Relaxed structures: Fe(110) on LaGaO3(100) (orthorhombic perovskite structure)

The metal film is strained to fit the substrate, and the learned potential PET-MAD placed it. DFT then relaxed the substrate's upper half and the film's two nearest planes, with the rest of the film rigid.

The interface (32 Fe, 8 Ga, 8 La and 24 O atoms), relaxed in r2SCAN+rVV10:
72
Lattice="0 5.5075 0 -7.7555 0 0 0 0 28.5859" pbc="T T F"
O -7.678 1.739 5.5
O -3.956 1.737 5.5
La -1.939 2.637 6.322
O -5.818 5.125 6.349
Ga -7.688 0.156 6.534
Ga -3.947 0.156 6.534
O -1.939 0.157 6.51
La -5.817 2.717 6.552
O -3.663 3.988 7.59
O -0.216 3.988 7.591
O -7.49 1.181 8.124
O -4.143 1.181 8.124
La -1.939 5.438 9.069
O -1.939 2.422 9.18
Ga -7.738 2.772 9.205
Ga -3.896 2.772 9.205
O -5.817 3.125 9.191
La -5.817 0.006 9.418
O -3.596 4.251 10.479
O -0.282 4.251 10.479
O -7.499 1.542 10.77
O -4.141 1.539 10.77
La -1.935 2.79 11.921
O -5.819 5.188 11.939
Ga -3.862 0.025 11.954
Ga -0.022 0.026 11.952
O -1.942 0.353 11.97
La -5.816 2.721 12.103
O -3.681 4.087 13.303
O -0.197 4.093 13.304
O -7.529 1.306 13.47
O -4.114 1.302 13.476
La -1.953 0.014 14.47
O -1.934 2.461 14.452
La -5.833 5.425 14.545
O -5.814 3.026 14.573
Ga -3.844 2.71 14.856
Ga -0.024 2.7 14.864
O -3.867 5.375 16
O -0.088 5.376 15.993
Fe -5.66 2.633 17.243
Fe -7.592 1.272 17.303
Fe -3.724 1.28 17.311
Fe -1.78 2.62 17.28
Fe -7.603 3.977 17.302
Fe -3.714 3.97 17.301
Fe -1.779 5.378 17.443
Fe -5.647 5.386 17.478
Fe -5.642 1.261 19.424
Fe -1.762 1.261 19.422
Fe -7.579 2.622 19.378
Fe -3.703 2.619 19.383
Fe -5.642 3.978 19.423
Fe -1.765 3.982 19.421
Fe -7.58 5.373 19.413
Fe -3.7 5.374 19.415
Fe -7.577 1.24 21.484
Fe -3.7 1.24 21.484
Fe -5.638 2.617 21.484
Fe -1.761 2.617 21.484
Fe -7.577 3.994 21.484
Fe -3.7 3.994 21.484
Fe -5.638 5.37 21.484
Fe -1.761 5.37 21.484
Fe -5.638 1.24 23.503
Fe -1.761 1.24 23.503
Fe -7.577 2.617 23.503
Fe -3.699 2.617 23.503
Fe -5.638 3.994 23.503
Fe -1.761 3.994 23.503
Fe -7.577 5.37 23.503
Fe -3.699 5.37 23.503

The substrate's slab alone (8 Ga, 8 La and 24 O atoms), relaxed in r2SCAN+rVV10:
40
Lattice="0 5.5075 0 -7.7555 0 0 0 0 28.5859" pbc="T T F"
O -7.678 1.739 5.5
O -3.956 1.737 5.5
La -1.939 2.637 6.322
O -5.818 5.125 6.349
Ga -7.688 0.156 6.534
Ga -3.947 0.156 6.534
O -1.939 0.157 6.51
La -5.817 2.717 6.552
O -3.663 3.988 7.59
O -0.216 3.988 7.591
O -7.49 1.181 8.124
O -4.143 1.181 8.124
La -1.939 5.438 9.069
O -1.939 2.422 9.18
Ga -7.738 2.772 9.205
Ga -3.896 2.772 9.205
O -5.817 3.125 9.191
La -5.817 0.006 9.418
O -3.596 4.251 10.479
O -0.282 4.251 10.479
O -7.495 1.52 10.808
O -4.139 1.52 10.808
La -1.94 2.745 11.792
Ga -3.863 0.001 12.031
Ga -0.016 0.001 12.031
O -5.817 5.161 12.023
O -1.94 0.351 12.052
La -5.818 2.67 12.182
O -3.617 3.908 13.097
O -0.263 3.908 13.097
O -7.531 1.199 13.668
O -4.105 1.199 13.67
O -5.818 2.909 14.721
Ga -3.806 2.885 14.692
Ga -0.074 2.886 14.692
La -1.94 5.449 14.677
O -1.94 2.345 14.876
La -5.818 5.367 14.945
O -3.794 4.458 15.735
O -0.086 4.459 15.735

The strained film alone (32 Fe atoms), relaxed in r2SCAN+rVV10:
32
Lattice="0 5.5075 0 -7.7555 0 0 0 0 28.5859" pbc="T T F"
Fe -7.596 0.588 17.597
Fe -3.719 0.588 17.597
Fe -5.657 1.964 17.597
Fe -1.78 1.964 17.597
Fe -7.596 3.341 17.597
Fe -3.719 3.341 17.597
Fe -5.657 4.718 17.597
Fe -1.78 4.718 17.597
Fe -5.657 0.587 19.658
Fe -1.78 0.587 19.658
Fe -7.596 1.964 19.658
Fe -3.719 1.964 19.658
Fe -5.657 3.341 19.658
Fe -1.78 3.341 19.658
Fe -7.596 4.718 19.658
Fe -3.719 4.718 19.658
Fe -7.596 0.587 21.729
Fe -3.719 0.587 21.729
Fe -5.658 1.964 21.729
Fe -1.78 1.964 21.729
Fe -7.596 3.341 21.729
Fe -3.719 3.341 21.729
Fe -5.658 4.718 21.729
Fe -1.78 4.718 21.729
Fe -5.658 0.587 23.748
Fe -1.78 0.587 23.748
Fe -7.596 1.964 23.748
Fe -3.719 1.964 23.748
Fe -5.658 3.341 23.748
Fe -1.78 3.341 23.748
Fe -7.596 4.718 23.748
Fe -3.719 4.718 23.748
